Relaxed structures: Fm-3m MgO(100) on R-3m RbHoSe2(0001)

10 cells of MgO(100) on 6 of RbHoSe2(0001), with [001] along [1-210]; the film is strained by +3.7% and −0.2% in the plane and −0.7% along its normal. The learned potential PET-MAD placed the film on the substrate, for up to three pairs of terminations. DFT then relaxed up to 6 Å on each side of the interface, with the rest of the substrate held and the rest of the film rigid, and the same atoms of each slab alone.

The interface (18 Ho, 90 Mg, 90 O, 18 Rb and 36 Se atoms), relaxed in r2SCAN+rVV10:
252
Lattice="-8.3524 0 0 -2.0881 -10.85 0 0 0 57.6" pbc="T T F"
Rb -8.37 -7.248 7.124
Rb -2.105 -3.631 7.124
Rb -4.193 -0.014 7.124
Se -6.255 -8.434 9.241
Se -2.1 -8.447 9.246
Se -8.343 -4.817 9.241
Se -4.188 -4.83 9.246
Se -6.276 -1.213 9.246
Se -2.079 -1.201 9.241
Ho -8.372 -9.656 10.816
Ho -4.164 -9.64 10.807
Ho -6.252 -6.023 10.807
Ho -2.108 -6.039 10.816
Ho -8.34 -2.407 10.807
Ho -4.196 -2.423 10.816
Se -8.352 -7.233 12.39
Se -4.176 -7.233 12.39
Se -6.264 -3.617 12.39
Se -2.088 -3.617 12.39
Se -4.176 0 12.39
Se 0 0 12.39
Rb -6.264 -8.439 14.787
Rb -2.088 -8.439 14.787
Rb -8.352 -4.822 14.787
Rb -4.176 -4.822 14.787
Rb -6.264 -1.206 14.787
Rb -2.088 -1.206 14.787
Se -8.352 -9.645 17.185
Se -4.176 -9.645 17.185
Se -6.264 -6.028 17.185
Se -2.088 -6.028 17.185
Se -8.352 -2.411 17.185
Se -4.176 -2.411 17.185
Ho -8.352 -7.233 18.736
Ho -4.176 -7.233 18.736
Ho -6.264 -3.617 18.736
Ho -2.088 -3.617 18.736
Ho -4.176 0 18.736
Ho 0 0 18.736
Se -6.264 -8.439 20.288
Se -2.088 -8.439 20.288
Se -8.352 -4.822 20.288
Se -4.176 -4.822 20.288
Se -6.264 -1.206 20.288
Se -2.088 -1.206 20.288
Rb -8.352 -9.645 22.686
Rb -4.176 -9.645 22.686
Rb -6.264 -6.028 22.686
Rb -2.088 -6.028 22.686
Rb -8.352 -2.411 22.686
Rb -4.176 -2.411 22.686
Se -10.435 -10.847 25.095
Se -8.361 -7.239 25.106
Se -4.17 -7.23 25.095
Se -6.257 -3.614 25.094
Se -2.095 -3.621 25.106
Se -4.183 -0.005 25.105
Ho -2.111 -8.451 26.659
Ho -6.245 -8.429 26.652
Ho -8.333 -4.812 26.651
Ho -4.194 -4.834 26.657
Ho -6.284 -1.218 26.654
Ho -2.069 -1.194 26.654
Se -8.367 -9.652 28.206
Se -4.166 -9.637 28.213
Se -6.25 -6.019 28.209
Se -2.099 -6.037 28.207
Se -8.337 -2.403 28.208
Se -4.19 -2.42 28.207
Rb -8.332 -7.231 30.289
Rb -2.073 -3.615 30.285
Rb -4.192 -0.003 30.292
O -7.227 -6.879 33.747
O -0.959 -4.706 33.747
O -3.037 -2.538 33.746
O -5.122 -0.363 33.744
O -5.136 -9.052 33.767
O -9.302 -9.04 33.765
Mg -7.218 -9.045 33.826
Mg -3.043 -9.047 33.785
Mg -9.317 -6.878 33.835
Mg -5.127 -6.874 33.784
O -3.04 -6.876 33.783
Mg -7.213 -4.697 33.792
O -5.128 -4.707 33.782
Mg -3.051 -4.719 33.822
O -7.218 -2.536 33.783
Mg -5.134 -2.547 33.794
Mg -0.944 -2.525 33.819
Mg -7.222 -0.369 33.786
Mg -3.031 -0.363 33.832
O -0.955 -0.368 33.784
Mg -9.309 -9.051 35.87
O -7.218 -9.047 35.879
Mg -5.127 -9.041 35.87
O -3.042 -9.047 35.875
O -9.305 -6.874 35.882
Mg -7.216 -6.872 35.868
O -5.134 -6.878 35.873
Mg -3.047 -6.882 35.873
O -7.222 -4.709 35.873
Mg -5.133 -4.708 35.869
O -3.039 -4.704 35.88
Mg -0.952 -4.704 35.871
Mg -7.215 -2.535 35.869
O -5.126 -2.533 35.873
Mg -3.043 -2.539 35.87
O -0.956 -2.539 35.88
O -7.213 -0.364 35.873
Mg -5.132 -0.371 35.868
O -3.044 -0.369 35.881
Mg -0.949 -0.362 35.873
O -9.306 -9.047 37.956
Mg -7.218 -9.047 37.957
O -5.13 -9.046 37.956
Mg -3.042 -9.047 37.958
Mg -9.306 -6.876 37.958
O -7.218 -6.876 37.956
Mg -5.131 -6.877 37.958
O -3.043 -6.877 37.956
Mg -7.219 -4.707 37.957
O -5.131 -4.706 37.955
Mg -3.042 -4.706 37.958
O -0.953 -4.706 37.957
O -7.217 -2.537 37.955
Mg -5.129 -2.536 37.957
O -3.042 -2.537 37.957
Mg -0.954 -2.537 37.958
Mg -7.216 -0.366 37.957
O -5.13 -0.367 37.956
Mg -3.042 -0.367 37.958
O -0.953 -0.366 37.956
Mg -9.306 -9.046 40.038
O -7.218 -9.046 40.038
Mg -5.13 -9.046 40.038
O -3.042 -9.046 40.038
O -9.306 -6.877 40.038
Mg -7.218 -6.877 40.038
O -5.13 -6.877 40.038
Mg -3.042 -6.877 40.038
O -7.218 -4.707 40.038
Mg -5.13 -4.707 40.038
O -3.042 -4.707 40.038
Mg -0.954 -4.707 40.038
Mg -7.218 -2.537 40.038
O -5.13 -2.537 40.038
Mg -3.042 -2.537 40.038
O -0.954 -2.537 40.038
O -7.218 -0.366 40.038
Mg -5.13 -0.366 40.038
O -3.042 -0.366 40.038
Mg -0.954 -0.366 40.038
O -9.306 -9.046 42.116
Mg -7.218 -9.046 42.116
O -5.13 -9.046 42.116
Mg -3.042 -9.046 42.116
Mg -9.306 -6.877 42.116
O -7.218 -6.877 42.116
Mg -5.13 -6.877 42.116
O -3.042 -6.877 42.116
Mg -7.218 -4.707 42.116
O -5.13 -4.707 42.116
Mg -3.042 -4.707 42.116
O -0.954 -4.707 42.116
O -7.218 -2.537 42.116
Mg -5.13 -2.537 42.116
O -3.042 -2.537 42.116
Mg -0.954 -2.537 42.116
Mg -7.218 -0.366 42.116
O -5.13 -0.366 42.116
Mg -3.042 -0.366 42.116
O -0.954 -0.366 42.116
Mg -9.306 -9.046 44.194
O -7.218 -9.046 44.194
Mg -5.13 -9.046 44.194
O -3.042 -9.046 44.194
O -9.306 -6.877 44.194
Mg -7.218 -6.877 44.194
O -5.13 -6.877 44.194
Mg -3.042 -6.877 44.194
O -7.218 -4.707 44.194
Mg -5.13 -4.707 44.194
O -3.042 -4.707 44.194
Mg -0.954 -4.707 44.194
Mg -7.218 -2.537 44.194
O -5.13 -2.537 44.194
Mg -3.042 -2.537 44.194
O -0.954 -2.537 44.194
O -7.218 -0.366 44.194
Mg -5.13 -0.366 44.194
O -3.042 -0.366 44.194
Mg -0.954 -0.366 44.194
O -9.307 -9.048 46.259
Mg -7.219 -9.048 46.275
O -5.131 -9.048 46.259
Mg -3.043 -9.048 46.275
Mg -9.307 -6.878 46.275
O -7.219 -6.878 46.259
Mg -5.131 -6.878 46.275
O -3.043 -6.878 46.259
Mg -7.219 -4.708 46.275
O -5.131 -4.708 46.259
Mg -3.043 -4.708 46.275
O -0.955 -4.708 46.259
O -7.219 -2.538 46.259
Mg -5.131 -2.538 46.275
O -3.043 -2.538 46.259
Mg -0.955 -2.538 46.275
Mg -7.219 -0.368 46.275
O -5.131 -0.368 46.259
Mg -3.043 -0.368 46.275
O -0.955 -0.368 46.259
O -7.22 -9.05 48.335
O -3.044 -9.05 48.335
O -9.308 -6.88 48.335
O -5.132 -6.88 48.335
O -7.22 -4.71 48.335
O -3.044 -4.71 48.335
O -5.132 -2.539 48.335
O -0.956 -2.539 48.335
O -7.22 -0.369 48.335
O -3.044 -0.369 48.335
Mg -9.307 -9.046 48.353
Mg -5.131 -9.046 48.353
Mg -7.219 -6.877 48.353
Mg -3.043 -6.877 48.353
Mg -5.131 -4.707 48.353
Mg -0.955 -4.707 48.353
Mg -7.219 -2.537 48.353
Mg -3.043 -2.537 48.353
Mg -5.131 -0.366 48.353
Mg -0.955 -0.366 48.353
O -9.307 -9.05 50.444
Mg -7.219 -9.049 50.422
O -5.131 -9.05 50.444
Mg -3.042 -9.049 50.422
Mg -9.307 -6.879 50.422
O -7.219 -6.88 50.444
Mg -5.131 -6.879 50.422
O -3.042 -6.88 50.444
Mg -7.219 -4.709 50.422
O -5.131 -4.71 50.444
Mg -3.042 -4.709 50.422
O -0.954 -4.71 50.444
O -7.219 -2.54 50.444
Mg -5.131 -2.539 50.422
O -3.042 -2.54 50.444
Mg -0.954 -2.539 50.422
Mg -7.219 -0.369 50.422
O -5.131 -0.37 50.444
Mg -3.042 -0.369 50.422
O -0.954 -0.37 50.444

The strained slab of Fm-3m MgO(100) alone (90 Mg and 90 O atoms), relaxed in r2SCAN+rVV10:
180
Lattice="-8.3524 0 0 -2.0881 -10.85 0 0 0 30.24" pbc="T T F"
O -9.305 -9.045 6.774
Mg -7.217 -9.045 6.817
O -5.129 -9.045 6.774
Mg -3.041 -9.045 6.817
Mg -9.305 -6.875 6.817
O -7.217 -6.875 6.774
Mg -5.129 -6.875 6.817
O -3.041 -6.875 6.774
Mg -7.217 -4.705 6.817
O -5.129 -4.705 6.774
Mg -3.041 -4.705 6.817
O -0.953 -4.705 6.774
O -7.217 -2.535 6.774
Mg -5.129 -2.535 6.817
O -3.041 -2.535 6.774
Mg -0.953 -2.535 6.817
Mg -7.217 -0.365 6.817
O -5.129 -0.365 6.774
Mg -3.041 -0.365 6.817
O -0.953 -0.365 6.774
Mg -9.305 -9.045 8.875
O -7.217 -9.045 8.883
Mg -5.129 -9.045 8.875
O -3.041 -9.045 8.883
O -9.305 -6.875 8.883
Mg -7.217 -6.875 8.875
O -5.129 -6.875 8.883
Mg -3.041 -6.875 8.875
O -7.217 -4.705 8.883
Mg -5.129 -4.705 8.875
O -3.041 -4.705 8.883
Mg -0.953 -4.705 8.875
Mg -7.217 -2.535 8.875
O -5.129 -2.535 8.883
Mg -3.041 -2.535 8.875
O -0.953 -2.535 8.883
O -7.217 -0.365 8.883
Mg -5.129 -0.365 8.875
O -3.041 -0.365 8.883
Mg -0.953 -0.365 8.875
O -9.305 -9.045 10.961
Mg -7.217 -9.045 10.962
O -5.129 -9.045 10.961
Mg -3.041 -9.045 10.962
Mg -9.305 -6.875 10.962
O -7.217 -6.875 10.961
Mg -5.129 -6.875 10.962
O -3.041 -6.875 10.961
Mg -7.217 -4.705 10.962
O -5.129 -4.705 10.961
Mg -3.041 -4.705 10.962
O -0.953 -4.705 10.961
O -7.217 -2.535 10.961
Mg -5.129 -2.535 10.962
O -3.041 -2.535 10.961
Mg -0.953 -2.535 10.962
Mg -7.217 -0.365 10.962
O -5.129 -0.365 10.961
Mg -3.041 -0.365 10.962
O -0.953 -0.365 10.961
Mg -9.305 -9.045 13.042
O -7.217 -9.045 13.042
Mg -5.129 -9.045 13.042
O -3.041 -9.045 13.042
O -9.305 -6.875 13.042
Mg -7.217 -6.875 13.042
O -5.129 -6.875 13.042
Mg -3.041 -6.875 13.042
O -7.217 -4.705 13.042
Mg -5.129 -4.705 13.042
O -3.041 -4.705 13.042
Mg -0.953 -4.705 13.042
Mg -7.217 -2.535 13.042
O -5.129 -2.535 13.042
Mg -3.041 -2.535 13.042
O -0.953 -2.535 13.042
O -7.217 -0.365 13.042
Mg -5.129 -0.365 13.042
O -3.041 -0.365 13.042
Mg -0.953 -0.365 13.042
O -9.305 -9.045 15.12
Mg -7.217 -9.045 15.12
O -5.129 -9.045 15.12
Mg -3.041 -9.045 15.12
Mg -9.305 -6.875 15.12
O -7.217 -6.875 15.12
Mg -5.129 -6.875 15.12
O -3.041 -6.875 15.12
Mg -7.217 -4.705 15.12
O -5.129 -4.705 15.12
Mg -3.041 -4.705 15.12
O -0.953 -4.705 15.12
O -7.217 -2.535 15.12
Mg -5.129 -2.535 15.12
O -3.041 -2.535 15.12
Mg -0.953 -2.535 15.12
Mg -7.217 -0.365 15.12
O -5.129 -0.365 15.12
Mg -3.041 -0.365 15.12
O -0.953 -0.365 15.12
Mg -9.305 -9.045 17.198
O -7.217 -9.045 17.198
Mg -5.129 -9.045 17.198
O -3.041 -9.045 17.198
O -9.305 -6.875 17.198
Mg -7.217 -6.875 17.198
O -5.129 -6.875 17.198
Mg -3.041 -6.875 17.198
O -7.217 -4.705 17.198
Mg -5.129 -4.705 17.198
O -3.041 -4.705 17.198
Mg -0.953 -4.705 17.198
Mg -7.217 -2.535 17.198
O -5.129 -2.535 17.198
Mg -3.041 -2.535 17.198
O -0.953 -2.535 17.198
O -7.217 -0.365 17.198
Mg -5.129 -0.365 17.198
O -3.041 -0.365 17.198
Mg -0.953 -0.365 17.198
O -9.306 -9.047 19.263
Mg -7.218 -9.046 19.279
O -5.13 -9.047 19.263
Mg -3.042 -9.046 19.279
Mg -9.306 -6.876 19.279
O -7.218 -6.877 19.263
Mg -5.13 -6.876 19.279
O -3.042 -6.877 19.263
Mg -7.218 -4.706 19.279
O -5.13 -4.707 19.263
Mg -3.042 -4.706 19.279
O -0.954 -4.707 19.263
O -7.218 -2.537 19.263
Mg -5.13 -2.536 19.279
O -3.042 -2.537 19.263
Mg -0.954 -2.536 19.279
Mg -7.218 -0.366 19.279
O -5.13 -0.366 19.263
Mg -3.042 -0.366 19.279
O -0.954 -0.366 19.263
O -7.219 -9.048 21.339
O -3.043 -9.048 21.339
O -9.307 -6.878 21.339
O -5.131 -6.878 21.339
O -7.219 -4.708 21.339
O -3.043 -4.708 21.339
O -5.131 -2.538 21.339
O -0.955 -2.538 21.339
O -7.219 -0.368 21.339
O -3.043 -0.368 21.339
Mg -9.306 -9.045 21.357
Mg -5.13 -9.045 21.357
Mg -7.218 -6.875 21.357
Mg -3.042 -6.875 21.357
Mg -5.13 -4.705 21.357
Mg -0.954 -4.705 21.357
Mg -7.218 -2.535 21.357
Mg -3.042 -2.535 21.357
Mg -5.13 -0.365 21.357
Mg -0.954 -0.365 21.357
O -9.306 -9.048 23.447
Mg -7.218 -9.048 23.426
O -5.13 -9.048 23.447
Mg -3.042 -9.048 23.426
Mg -9.306 -6.878 23.426
O -7.218 -6.878 23.447
Mg -5.13 -6.878 23.426
O -3.042 -6.878 23.447
Mg -7.218 -4.708 23.426
O -5.13 -4.708 23.447
Mg -3.042 -4.708 23.426
O -0.953 -4.708 23.447
O -7.218 -2.538 23.447
Mg -5.13 -2.538 23.426
O -3.042 -2.538 23.447
Mg -0.953 -2.538 23.426
Mg -7.218 -0.368 23.426
O -5.13 -0.368 23.447
Mg -3.042 -0.368 23.426
O -0.953 -0.368 23.447
